Relaxed structures: Fd-3m ZnGa2O4(111) on Fm-3m Rb2Se(111)

2 cells of ZnGa2O4(111) on 2 of Rb2Se(111), with [1-10] along [10-1]; the film is strained by −4.0% and −4.0% in the plane and +2.7% along its normal. The learned potential PET-MAD placed the film on the substrate, for up to three pairs of terminations. DFT then relaxed up to 6 Å on each side of the interface, with the rest of the substrate held and the rest of the film rigid, and the same atoms of each slab alone.

The interface (32 Ga, 64 O, 16 Rb, 8 Se and 16 Zn atoms), relaxed in r2SCAN+rVV10:
136
Lattice="5.6517 0 0 0 9.789 0 0 0 50.4" pbc="T T F"
Rb 5.649 3.27 6.503
Rb 2.823 8.164 6.503
Se 5.649 0.01 7.675
Se 2.823 4.905 7.675
Rb 2.827 1.638 8.882
Rb 0.001 6.532 8.882
Rb 0 0 11.178
Rb 2.826 4.894 11.178
Se 2.826 1.632 12.332
Se 0 6.526 12.332
Rb 0 3.263 13.485
Rb 2.826 8.158 13.485
Rb 2.826 1.632 15.792
Rb 0 6.526 15.792
Se 0 3.263 16.946
Se 2.826 8.158 16.946
Rb 0 0 18.1
Rb 2.826 4.894 18.1
Rb 2.779 8.227 20.412
Rb 0.126 3.252 20.744
Se 5.522 0.065 21.299
Se 3.045 4.912 22.085
Rb 2.599 0.811 23.333
Rb 0.354 7.358 23.418
Ga 3.281 4.647 24.352
Zn 0.48 2.941 25.295
O 2.066 3.86 25.522
O 4.594 3.901 25.451
Zn 3.358 7.899 25.547
O 1.794 8.742 25.549
O 0.58 1.197 25.593
O 3.348 6.059 25.562
O 4.929 8.722 25.589
O 3.384 1.368 25.735
O 0.539 6.18 25.77
Ga 1.954 0.503 26.707
Ga 4.814 0.509 26.663
Ga 0.545 7.878 26.726
Ga 3.358 2.915 26.796
Ga 1.917 5.413 26.82
Ga 4.797 5.423 26.8
O 3.368 4.577 27.779
O 0.551 9.487 27.811
O 4.679 2.089 27.94
O 3.38 9.62 27.927
O 2.072 2.082 27.965
O 0.531 4.684 27.962
O 1.853 6.968 27.965
O 4.885 6.964 27.968
Zn 0.544 2.915 28.739
Zn 3.372 7.889 28.73
Ga 3.381 1.304 29.219
Ga 0.542 6.231 29.247
Zn 0.549 9.485 29.744
Zn 3.374 4.578 29.77
O 2.081 0.571 30.519
O 4.669 0.575 30.517
O 3.378 2.816 30.518
O 1.843 5.469 30.517
O 4.907 5.465 30.519
O 0.552 7.711 30.518
O 0.552 2.952 30.643
O 3.377 7.846 30.643
Ga 1.962 2.135 31.701
Ga 4.788 2.138 31.703
Ga 0.552 4.584 31.702
Ga 1.962 7.033 31.703
Ga 4.788 7.03 31.701
Ga 3.377 9.478 31.702
O 3.375 1.322 32.76
O 0.549 6.216 32.76
O 0.548 1.456 32.885
O 1.845 3.702 32.885
O 4.91 3.7 32.887
O 3.374 6.351 32.885
O 2.085 8.594 32.887
O 4.671 8.596 32.885
Zn 3.377 4.583 33.632
Zn 0.552 9.477 33.632
Ga 0.551 2.952 34.17
Ga 3.376 7.846 34.17
Zn 3.375 1.321 34.708
Zn 0.549 6.216 34.708
O 1.843 2.206 35.454
O 4.907 2.202 35.455
O 0.552 4.448 35.455
O 2.081 7.097 35.455
O 4.669 7.101 35.454
O 3.378 9.342 35.455
O 3.377 4.583 35.58
O 0.552 9.478 35.58
Ga 0.552 1.321 36.639
Ga 1.962 3.77 36.639
Ga 4.788 3.767 36.638
Ga 3.377 6.215 36.639
Ga 1.962 8.662 36.638
Ga 4.788 8.664 36.639
O 0.549 2.953 37.697
O 3.375 7.848 37.697
O 1.845 0.439 37.822
O 4.91 0.437 37.823
O 3.374 3.088 37.822
O 2.085 5.331 37.823
O 4.671 5.333 37.822
O 0.548 7.982 37.822
Zn 3.377 1.314 38.628
Zn 0.552 6.22 38.597
Ga 3.377 4.561 39.106
Ga 0.552 9.5 39.129
Zn 0.552 2.911 39.64
Zn 3.377 7.882 39.61
O 0.551 1.172 40.391
O 2.067 3.845 40.365
O 4.687 3.846 40.363
O 3.377 6.115 40.378
O 1.854 8.709 40.367
O 4.9 8.709 40.367
O 3.378 1.335 40.537
O 0.551 6.214 40.612
Ga 2.003 5.353 41.545
Ga 4.751 5.354 41.544
Ga 0.551 7.919 41.529
Ga 1.964 0.534 41.674
Ga 4.792 0.535 41.675
Ga 3.378 2.938 41.676
O 3.377 4.629 42.592
O 0.552 9.431 42.603
O 2.093 2.093 42.733
O 4.664 2.095 42.735
O 3.378 9.634 42.701
O 0.553 4.695 42.859
O 1.852 6.936 42.856
O 4.903 6.936 42.86
Zn 3.376 7.935 43.124
Zn 0.553 2.841 43.202
Ga 0.552 6.195 43.899

The strained slab of Fd-3m ZnGa2O4(111) alone (32 Ga, 64 O and 16 Zn atoms), relaxed in r2SCAN+rVV10:
112
Lattice="5.6517 0 0 0 9.789 0 0 0 33.6" pbc="T T F"
Ga 3.378 4.603 7.07
Zn 0.552 2.862 7.837
Zn 3.378 7.953 7.772
O 2.075 3.862 8.106
O 4.681 3.862 8.106
O 3.378 6.108 8.104
O 0.552 1.159 8.268
O 1.845 8.714 8.25
O 4.911 8.714 8.251
O 3.378 1.363 8.361
O 0.552 6.185 8.374
Ga 1.964 0.491 9.322
Ga 4.792 0.491 9.322
Ga 0.552 7.861 9.326
Ga 3.378 2.886 9.441
Ga 1.924 5.445 9.424
Ga 4.832 5.445 9.424
O 3.378 4.589 10.354
O 0.552 9.47 10.441
O 2.076 2.092 10.601
O 4.68 2.092 10.6
O 0.552 4.687 10.585
O 1.863 6.957 10.602
O 4.894 6.956 10.603
O 3.378 9.63 10.582
Zn 3.378 7.889 11.341
Zn 0.552 2.924 11.367
Ga 3.378 1.302 11.857
Ga 0.552 6.237 11.874
Zn 3.377 4.581 12.387
Zn 0.552 9.485 12.363
O 2.084 0.572 13.149
O 4.672 0.576 13.147
O 3.381 2.818 13.148
O 1.847 5.471 13.147
O 4.91 5.466 13.149
O 0.556 7.712 13.148
O 0.555 2.953 13.273
O 3.381 7.848 13.273
Ga 1.966 2.137 14.332
Ga 4.791 2.14 14.333
Ga 0.555 4.585 14.332
Ga 1.965 7.034 14.333
Ga 4.792 7.031 14.332
Ga 3.381 9.48 14.332
O 3.378 1.323 15.39
O 0.552 6.218 15.39
O 0.551 1.458 15.515
O 1.849 3.703 15.515
O 4.914 3.701 15.517
O 3.377 6.352 15.515
O 2.088 8.595 15.517
O 4.674 8.598 15.515
Zn 3.381 4.584 16.262
Zn 0.555 9.479 16.262
Ga 0.554 2.953 16.8
Ga 3.38 7.848 16.8
Zn 3.378 1.323 17.338
Zn 0.552 6.217 17.338
O 1.847 2.208 18.084
O 4.91 2.203 18.085
O 0.556 4.449 18.085
O 2.084 7.098 18.085
O 4.672 7.102 18.084
O 3.381 9.344 18.085
O 3.381 4.585 18.21
O 0.555 9.479 18.21
Ga 0.555 1.322 19.269
Ga 1.965 3.771 19.269
Ga 4.792 3.768 19.268
Ga 3.381 6.217 19.269
Ga 1.966 8.663 19.268
Ga 4.791 8.666 19.269
O 0.552 2.955 20.327
O 3.378 7.849 20.327
O 1.849 0.44 20.451
O 4.914 0.438 20.453
O 3.377 3.089 20.451
O 2.088 5.332 20.453
O 4.674 5.335 20.451
O 0.551 7.984 20.451
Zn 0.555 6.221 21.227
Zn 3.381 1.316 21.258
Ga 3.381 4.563 21.736
Ga 0.555 9.502 21.759
Zn 3.381 7.883 22.24
Zn 0.555 2.912 22.27
O 0.555 1.174 23.021
O 2.071 3.847 22.995
O 4.691 3.847 22.994
O 3.381 6.116 23.008
O 1.857 8.711 22.997
O 4.903 8.71 22.997
O 3.381 1.337 23.167
O 0.555 6.215 23.242
Ga 2.006 5.355 24.175
Ga 4.754 5.355 24.174
Ga 0.554 7.92 24.159
Ga 1.967 0.535 24.304
Ga 4.795 0.536 24.305
Ga 3.381 2.939 24.306
O 3.38 4.63 25.222
O 0.556 9.433 25.233
O 3.381 9.635 25.331
O 2.096 2.095 25.363
O 4.667 2.096 25.365
O 0.556 4.697 25.489
O 1.856 6.937 25.486
O 4.907 6.938 25.49
Zn 0.556 2.842 25.832
Zn 3.379 7.937 25.754
Ga 0.555 6.196 26.529
